Relaxed structures: Fm-3m Al(100) on I-4 Ni3P(110)

10 cells of Al(100) on 3 of Ni3P(110), with [021] along [1-13]; the film is strained by +3.0% and −0.6% in the plane and −1.1% along its normal. The learned potential PET-MAD placed the film on the substrate, for up to three pairs of terminations. DFT then relaxed up to 6 Å on each side of the interface, with the rest of the substrate held and the rest of the film rigid, and the same atoms of each slab alone.

The interface (Al60Ni72P24), relaxed in r2SCAN+rVV10:
156
Lattice="6.4754 6.2539 0 -6.4754 6.2539 0 0 0 35.84" pbc="T T F"
Ni 0.021 2.955 6.596
Ni -5.281 5.364 6.551
Ni -0.964 5.364 6.551
Ni 3.353 5.364 6.551
Ni -2.138 9.209 6.596
Ni 2.179 9.209 6.596
P -3.13 4.735 6.723
P 1.187 4.735 6.723
P -0.972 10.989 6.723
Ni -3.214 6.916 6.832
Ni 1.103 6.916 6.832
Ni 5.42 6.916 6.832
P 1.118 1.2 7.146
P -1.04 7.455 7.146
P 3.276 7.455 7.146
Ni -2.061 3.033 7.626
Ni 2.256 3.033 7.626
Ni 0.097 9.287 7.626
Ni -2.15 5.585 8.62
Ni 2.167 5.586 8.62
Ni 0.008 11.839 8.62
Ni -4.333 4.324 8.679
Ni -0.016 4.324 8.679
Ni 4.301 4.324 8.679
Ni -0.011 1.933 8.982
Ni -2.169 8.187 8.982
Ni 2.148 8.187 8.982
Ni -4.331 6.961 9.111
Ni -0.014 6.961 9.111
Ni 4.303 6.961 9.111
Ni -2.116 3.341 10.011
Ni 2.201 3.341 10.011
Ni 0.042 9.594 10.011
P -3.323 5.221 10.343
P 0.994 5.221 10.343
P 5.311 5.221 10.343
P 1.157 1.642 10.873
Ni -5.475 5.622 10.921
Ni -1.158 5.622 10.921
Ni 3.159 5.622 10.921
P -1.001 7.896 10.873
P 3.316 7.896 10.873
Ni -0.021 3.453 11.239
Ni -2.18 9.707 11.239
Ni 2.137 9.707 11.239
Ni -0.979 1.045 11.298
Ni -3.137 7.299 11.298
Ni 1.18 7.299 11.298
Ni -2.171 2.829 12.626
Ni 2.137 2.828 12.622
Ni -3.145 5.225 12.608
Ni 1.171 5.221 12.612
Ni -0.008 9.08 12.617
Ni -0.974 11.47 12.609
P -0.996 4.637 13.01
P 3.317 4.635 13.002
Ni -5.493 6.918 12.996
Ni -1.18 6.923 12.985
Ni 3.149 6.924 12.987
P 1.17 10.887 13.009
P -3.323 7.333 13.562
P 1.012 7.314 13.55
P 5.328 7.321 13.562
Ni 0.035 2.942 13.913
Ni -2.121 9.2 13.884
Ni 2.198 9.194 13.907
Ni -4.301 5.608 14.775
Ni -0.005 5.603 14.777
Ni 4.35 5.586 14.756
Ni -2.194 4.345 14.881
Ni 2.12 4.354 14.879
Ni 0.002 10.607 14.891
Ni -4.396 8.246 15.226
Ni -0.089 8.237 15.162
Ni 4.237 8.24 15.205
Ni -0.028 0.665 15.404
Ni 2.18 6.945 15.37
Ni -2.175 6.974 15.359
Ni -2.085 9.704 16.242
Ni -0.015 3.434 16.3
Ni 2.284 9.702 16.305
P -5.448 5.313 16.639
P -1.219 5.258 16.612
P 3.217 5.287 16.579
P -1.096 1.69 17.01
P 1.09 7.936 16.963
P -3.16 7.998 17.087
Ni 0.97 5.714 17.258
Ni -3.308 5.771 17.269
Ni 0.047 9.773 17.384
Ni 1.141 1.177 17.499
Ni 2.152 3.563 17.451
Ni -1.02 7.337 17.493
Ni 5.388 5.828 17.686
Ni 3.167 7.286 17.655
Ni -2.171 3.469 17.778
Al -0.018 3.96 18.808
Al 2.076 9.246 18.955
Al 3.209 5.206 19.157
Al 0.676 6.63 19.4
Al 2.103 2.523 19.523
Al -2.873 5.128 19.506
Al -5.749 6.387 19.525
Al 4.643 7.826 19.471
Al -0.664 10.302 19.504
Al -1.826 7.75 19.633
Al 0.074 2.159 21.326
Al 1.404 4.611 21.268
Al 2.69 7.114 21.257
Al 1.452 10.796 21.293
Al -2.499 3.318 21.436
Al -1.133 5.773 21.389
Al 5.243 5.896 21.401
Al -3.779 7.043 21.416
Al 0.166 8.384 21.369
Al -2.508 9.688 21.366
Al 2.045 2.719 23.32
Al -0.506 3.957 23.346
Al 3.308 5.25 23.341
Al -5.738 6.465 23.33
Al 0.772 6.493 23.326
Al -1.821 7.743 23.299
Al 2.071 8.982 23.343
Al -0.541 10.238 23.345
Al -3.111 5.222 23.368
Al 4.643 7.728 23.389
Al 0.113 2.102 25.306
Al -2.478 3.353 25.306
Al 1.408 4.603 25.306
Al -1.183 5.854 25.306
Al 5.293 5.854 25.306
Al -3.773 7.105 25.306
Al 2.703 7.105 25.306
Al 0.112 8.356 25.306
Al -2.478 9.607 25.306
Al 1.408 10.857 25.306
Al 2.055 2.726 27.3
Al -0.535 3.977 27.3
Al -3.126 5.228 27.3
Al 3.35 5.228 27.3
Al -5.716 6.479 27.3
Al 0.76 6.479 27.3
Al -1.83 7.73 27.3
Al 4.645 7.73 27.3
Al 2.055 8.98 27.3
Al -0.535 10.231 27.3
Al 0.114 2.099 29.313
Al -2.476 3.35 29.313
Al 1.409 4.601 29.313
Al -1.181 5.852 29.313
Al 5.294 5.852 29.313
Al -3.771 7.103 29.313
Al 2.704 7.103 29.313
Al 0.114 8.353 29.313
Al -2.476 9.604 29.313
Al 1.409 10.855 29.313

The strained slab of Fm-3m Al(100) alone (Al60), relaxed in r2SCAN+rVV10:
60
Lattice="6.4754 6.2539 0 -6.4754 6.2539 0 0 0 23.04" pbc="T T F"
Al 2.038 2.734 6.574
Al -0.552 3.985 6.574
Al -3.143 5.235 6.574
Al 3.333 5.235 6.574
Al -5.733 6.486 6.574
Al 0.743 6.486 6.574
Al -1.848 7.737 6.574
Al 4.628 7.737 6.574
Al 2.038 8.988 6.574
Al -0.552 10.239 6.574
Al 0.095 2.108 8.548
Al -2.495 3.359 8.548
Al 1.39 4.61 8.548
Al -1.2 5.861 8.548
Al 5.276 5.861 8.548
Al -3.79 7.112 8.548
Al 2.685 7.112 8.548
Al 0.095 8.362 8.548
Al -2.495 9.613 8.548
Al 1.39 10.864 8.548
Al 2.038 2.734 10.553
Al -0.553 3.985 10.553
Al -3.143 5.236 10.553
Al 3.333 5.236 10.553
Al -5.733 6.486 10.553
Al 0.743 6.486 10.553
Al -1.848 7.737 10.553
Al 4.628 7.737 10.553
Al 2.038 8.988 10.553
Al -0.552 10.239 10.553
Al 0.095 2.109 12.521
Al -2.495 3.36 12.521
Al 1.39 4.61 12.521
Al -1.2 5.861 12.521
Al 5.275 5.861 12.521
Al -3.791 7.112 12.521
Al 2.685 7.112 12.521
Al 0.095 8.363 12.521
Al -2.495 9.613 12.521
Al 1.39 10.864 12.521
Al 2.037 2.733 14.514
Al -0.553 3.984 14.514
Al -3.143 5.235 14.514
Al 3.332 5.235 14.514
Al -5.734 6.486 14.514
Al 0.742 6.486 14.514
Al -1.848 7.737 14.514
Al 4.627 7.737 14.514
Al 2.037 8.987 14.514
Al -0.553 10.238 14.514
Al 0.096 2.106 16.527
Al -2.494 3.357 16.527
Al 1.391 4.608 16.527
Al -1.199 5.859 16.527
Al 5.277 5.859 16.527
Al -3.789 7.11 16.527
Al 2.686 7.11 16.527
Al 0.096 8.36 16.527
Al -2.494 9.611 16.527
Al 1.391 10.862 16.527
